Relaxed crystal structures

BeTe (P63mc), relaxed in HSEsol:
{"group": "P6_3mc", "cell": {"a": 3.945, "c": 6.5}, "sites": [["Be", "2b", "1/3", "2/3", 0], ["Te", "2b", "1/3", "2/3", 0.3739]]}

GeS (P63mc), relaxed in HSEsol:
{"group": "P6_3mc", "cell": {"a": 3.412, "c": 11.268}, "sites": [["Ge", "2b", "1/3", "2/3", 0], ["S", "2b", "1/3", "2/3", 0.3809]]}

BAs (P63mc), relaxed in HSEsol:
{"group": "P6_3mc", "cell": {"a": 3.341, "c": 5.528}, "sites": [["B", "2b", "1/3", "2/3", 0], ["As", "2b", "1/3", "2/3", 0.3743]]}

ScAs (P63/mmc), relaxed in HSEsol:
{"group": "P6_3/mmc", "cell": {"a": 4.607, "c": 5.334}, "sites": [["Sc", "2c", "1/3", "2/3", 0.25], ["As", "2d", "1/3", "2/3", 0.75]]}

GeSe (P63mc), relaxed in HSEsol:
{"group": "P6_3mc", "cell": {"a": 3.582, "c": 11.454}, "sites": [["Ge", "2b", "1/3", "2/3", 0], ["Se", "2b", "1/3", "2/3", 0.3754]]}
